Relaxed structures: MoTe2 on PtTeS

In the stack, the two sheets are strained by up to about 3% to share a cell.

The stack (Mo13Pt12S12Te38), relaxed in r2SCAN+rVV10:
75
Lattice="12.8919 0 0 -6.4459 11.1647 0 0 0 23.7114" pbc="T T F"
Te 4.298 0.003 6.977
Te 10.739 0 6.977
Te 1.074 1.863 6.979
Te 7.519 1.862 6.972
Te 4.3 3.723 6.975
Te 10.742 3.719 6.976
Te 1.074 5.582 6.98
Te 7.522 5.579 6.974
Te -2.147 7.443 6.979
Te 4.298 7.442 6.979
Te -5.371 9.303 6.979
Te 1.073 9.304 6.978
Pt -0.001 0 8.445
Pt 6.446 0.001 8.447
Pt 3.223 1.863 8.447
Pt 9.667 1.86 8.448
Pt -0.001 3.723 8.45
Pt 6.446 3.722 8.448
Pt -3.221 5.582 8.448
Pt 3.222 5.583 8.449
Pt 6.447 7.441 8.447
Pt -3.221 9.304 8.447
Pt 3.221 9.302 8.449
Pt 0.001 7.442 8.452
S 2.146 0.008 9.658
S 5.372 1.866 9.674
S 11.807 1.857 9.667
S 2.143 3.726 9.673
S 8.595 3.721 9.677
S -1.076 5.584 9.677
S 5.376 5.577 9.674
S -4.287 7.442 9.665
S 2.15 7.437 9.677
S -1.068 9.313 9.672
S 5.373 9.295 9.661
S 2.144 11.162 9.674
Te 5.766 0.45 13.128
Te 9.238 1.32 13.128
Te -0.176 2.178 13.137
Te 3.29 3.03 13.13
Te 6.753 3.892 13.124
Te -2.664 4.75 13.125
Te 0.808 5.61 13.124
Te 4.27 6.473 13.129
Te 7.738 7.326 13.14
Te -1.676 8.177 13.13
Te 1.795 9.047 13.126
Te 5.266 9.912 13.144
Te -4.15 10.755 13.147
Mo 0.311 0.172 14.922
Mo 3.784 1.029 14.918
Mo 7.252 1.888 14.913
Mo 10.724 2.748 14.915
Mo 1.306 3.608 14.917
Mo 4.773 4.465 14.914
Mo 8.243 5.32 14.915
Mo -1.176 6.179 14.916
Mo 2.291 7.042 14.916
Mo 5.76 7.9 14.92
Mo -3.656 8.753 14.921
Mo -0.187 9.615 14.916
Mo 3.281 10.478 14.917
Te 5.765 0.456 16.699
Te 9.235 1.316 16.699
Te -0.186 2.175 16.7
Te 3.286 3.033 16.699
Te 6.756 3.891 16.698
Te -2.665 4.75 16.699
Te 0.806 5.609 16.7
Te 4.276 6.468 16.699
Te 7.747 7.326 16.7
Te -1.673 8.185 16.7
Te 1.797 9.045 16.699
Te 5.268 9.904 16.701
Te -4.152 10.762 16.701
